Relaxed structures: Cr on ZnTe(110)

The contact is strained to fit the semiconductor's face, in one or more orientations, and the learned potential PET-MAD chose the terminations. DFT then relaxed each cell, with the semiconductor's middle held.

A periodic cell with two interfaces (Cr63Te28Zn25), relaxed in r2SCAN:
116
Lattice="4.3237 6.1147 0 -4.3237 6.1147 0 2.7712 -1.7514 42.9105" pbc="T T T"
Zn 0 6.115 1.081
Zn 4.324 6.115 1.081
Te -2.162 7.643 1.081
Te 2.162 7.643 1.081
Zn 2.162 3.057 3.243
Te 0 4.586 3.243
Zn 2.162 9.172 3.243
Te 0 10.701 3.243
Zn 0 6.115 5.405
Zn 4.324 6.115 5.405
Te -2.162 7.643 5.405
Te 2.162 7.643 5.405
Te -0.017 4.552 7.532
Zn 2.176 3.077 7.579
Zn 2.15 9.123 7.575
Te 0.015 10.711 7.598
Zn 0.008 6.414 9.328
Zn 4.248 6.242 9.674
Te -2.183 7.73 9.799
Te 2.132 7.76 9.77
Te 4.314 4.729 12.334
Zn 2.593 2.428 12.437
Te 0.032 6.274 12.509
Te -0.235 2.615 12.56
Cr 2.756 4.521 14.529
Cr 4.203 6.572 14.469
Cr -0.065 8.587 14.479
Cr 1.35 2.477 14.639
Cr -0.125 4.513 14.56
Cr -1.598 6.575 14.565
Cr 1.408 6.557 14.64
Cr 1.355 10.655 14.585
Cr 2.729 8.588 14.692
Cr 1.317 0.446 16.486
Cr -0.124 2.473 16.531
Cr 2.787 2.489 16.48
Cr -1.538 4.538 16.493
Cr 1.316 4.517 16.49
Cr 4.212 4.527 16.453
Cr 2.796 6.54 16.502
Cr -0.112 6.569 16.487
Cr 1.299 8.605 16.502
Cr 1.334 2.484 18.477
Cr -0.11 4.525 18.466
Cr 2.771 4.517 18.476
Cr 4.216 6.548 18.469
Cr -1.555 6.565 18.469
Cr 1.328 6.562 18.474
Cr -0.114 8.607 18.467
Cr 2.768 8.597 18.48
Cr 1.327 10.637 18.479
Cr 1.331 0.447 20.442
Cr -0.114 2.483 20.442
Cr 2.768 2.482 20.441
Cr -1.553 4.523 20.442
Cr 1.33 4.523 20.441
Cr 4.211 4.521 20.444
Cr -0.112 6.561 20.441
Cr 2.771 6.558 20.444
Cr 1.324 8.598 20.444
Cr 1.33 2.485 22.409
Cr -0.112 4.523 22.414
Cr 2.769 4.509 22.417
Cr -1.554 6.564 22.403
Cr 1.329 6.559 22.406
Cr 4.212 6.56 22.406
Cr -0.113 8.598 22.411
Cr 2.77 8.601 22.417
Cr 1.328 10.639 22.414
Cr 2.77 6.552 24.343
Cr 1.348 0.446 24.374
Cr -0.121 2.489 24.396
Cr 2.769 2.494 24.426
Cr -1.554 4.514 24.385
Cr 1.347 4.516 24.396
Cr 4.195 4.515 24.398
Cr -0.132 6.561 24.376
Cr 1.338 8.604 24.392
Cr 1.305 6.56 26.238
Cr 4.234 6.559 26.24
Cr 1.337 2.494 26.328
Cr 4.203 2.494 26.333
Cr -0.091 4.518 26.299
Cr 5.63 4.516 26.296
Cr -1.554 6.53 26.26
Cr 2.769 8.601 26.323
Cr 2.769 4.522 26.395
Te 2.77 6.724 28.334
Zn 1.225 0.477 28.4
Zn -0.01 6.59 28.4
Te -1.555 4.092 28.463
Te 2.768 2.882 28.649
Zn 2.771 4.433 30.975
Te 0.559 5.929 31.043
Te 4.982 5.929 31.043
Zn -1.553 4.458 31.309
Te 2.771 2.88 33.148
Zn 0.655 1.312 33.206
Zn 0.563 7.427 33.206
Te 2.771 8.872 33.244
Zn 2.771 4.364 35.341
Te 0.6 5.889 35.349
Te 4.942 5.889 35.349
Zn -1.553 4.355 35.357
Zn 0.609 1.306 37.506
Te 2.771 2.835 37.506
Zn 0.609 7.421 37.506
Te 2.771 8.949 37.506
Zn -1.553 4.363 39.668
Zn 2.771 4.363 39.668
Te 0.609 5.892 39.668
Te 4.933 5.892 39.668
Zn 0.609 1.306 41.83
Te 2.771 2.835 41.83
Zn 0.609 7.421 41.83
Te 2.771 8.949 41.83

A periodic cell with two interfaces (Cr63Te30Zn25), relaxed in r2SCAN:
118
Lattice="4.3237 6.1147 0 -4.3237 6.1147 0 0.1206 5.627 45.4435" pbc="T T T"
Zn 0 6.115 1.081
Te -2.162 7.643 1.081
Te 2.162 7.643 1.081
Zn 0 12.229 1.081
Te 0 4.586 3.243
Zn -2.162 9.172 3.243
Zn 2.162 9.172 3.243
Te 0 10.701 3.243
Zn 0 6.115 5.405
Te -2.162 7.643 5.405
Te 2.162 7.643 5.405
Zn 0 12.229 5.405
Zn -2.159 9.177 7.54
Zn 2.171 9.178 7.542
Te 0.007 4.608 7.605
Te 0.005 10.707 7.559
Te -2.15 7.619 9.687
Te 2.179 7.629 9.696
Zn 0.018 6.091 9.839
Zn 0.012 12.191 9.754
Zn -2.147 9.586 11.356
Zn 2.177 9.588 11.382
Te 0.01 10.841 11.987
Te 0.021 4.699 12.099
Te -0.017 7.62 15.489
Te 3.343 8.482 15.548
Te -1.669 10.427 15.542
Te 1.558 11.587 15.492
Zn 0.03 4.913 15.597
Cr 0.846 3.433 17.584
Cr 1.394 8.224 17.608
Cr -1.065 8.847 17.581
Cr 2.724 10.257 17.559
Cr 0.301 10.908 17.633
Cr -0.057 6.226 17.735
Cr -2.528 6.856 17.657
Cr 2.247 5.512 17.756
Cr 3.779 7.479 17.784
Cr 0.342 4.789 19.586
Cr -2.051 5.498 19.56
Cr 1.807 6.879 19.636
Cr -0.574 7.539 19.6
Cr -2.977 8.244 19.593
Cr 3.266 8.885 19.599
Cr 0.845 9.571 19.555
Cr -1.586 10.263 19.6
Cr -0.099 12.26 19.616
Cr -0.125 6.171 21.555
Cr -2.509 6.85 21.559
Cr 1.336 8.215 21.56
Cr -1.066 8.888 21.57
Cr -3.476 9.567 21.554
Cr 2.759 10.249 21.562
Cr 0.363 10.924 21.555
Cr -2.043 11.604 21.56
Cr -0.583 13.653 21.569
Cr 0.366 4.812 23.525
Cr 1.806 6.854 23.527
Cr -0.593 7.534 23.526
Cr -2.994 8.211 23.531
Cr 3.251 8.899 23.529
Cr 0.846 9.573 23.531
Cr -1.556 10.246 23.525
Cr 2.284 11.608 23.52
Cr -0.116 12.284 23.524
Cr -0.127 6.168 25.492
Cr -2.524 6.851 25.49
Cr 1.33 8.212 25.489
Cr -1.068 8.891 25.495
Cr -3.466 9.572 25.487
Cr 2.769 10.247 25.491
Cr 0.365 10.927 25.488
Cr -2.038 11.603 25.499
Cr -0.591 13.644 25.496
Cr 1.808 6.832 27.447
Cr -0.607 7.543 27.447
Cr 0.352 4.82 27.452
Cr -2.967 8.196 27.454
Cr 3.264 8.922 27.455
Cr 0.861 9.566 27.461
Cr -1.535 10.253 27.496
Cr 2.256 11.591 27.492
Cr -0.142 12.3 27.469
Cr -0.165 6.186 29.315
Cr 1.36 8.172 29.283
Cr -3.416 9.556 29.349
Cr -0.598 13.682 29.32
Cr -1.062 8.887 29.429
Cr 1.839 12.931 29.363
Cr 2.753 10.266 29.49
Cr 0.336 10.928 29.483
Cr -2.096 11.605 29.465
Te 0.296 4.821 31.466
Zn -2.801 8.369 31.469
Te 1.053 9.381 31.505
Te -0.626 12.398 31.526
Zn 0.939 11.386 33.532
Te -1.723 7.252 33.557
Te 0.104 16.451 35.548
Zn -2.243 8.641 35.695
Te 0.065 10.211 35.718
Zn 2.339 9.071 36.258
Zn 0.083 5.542 37.802
Zn 0.164 11.766 37.872
Te -2.056 13.213 37.918
Te 2.302 13.288 37.884
Zn -2.041 8.684 40.039
Zn 2.283 8.684 40.039
Te 0.121 10.213 40.039
Te 0.121 16.328 40.039
Zn 0.121 5.627 42.201
Zn 0.121 11.742 42.201
Te -2.041 13.27 42.201
Te 2.283 13.27 42.201
Zn -2.041 8.684 44.363
Zn 2.282 8.684 44.363
Te 0.121 10.213 44.363
Te 0.121 16.328 44.363
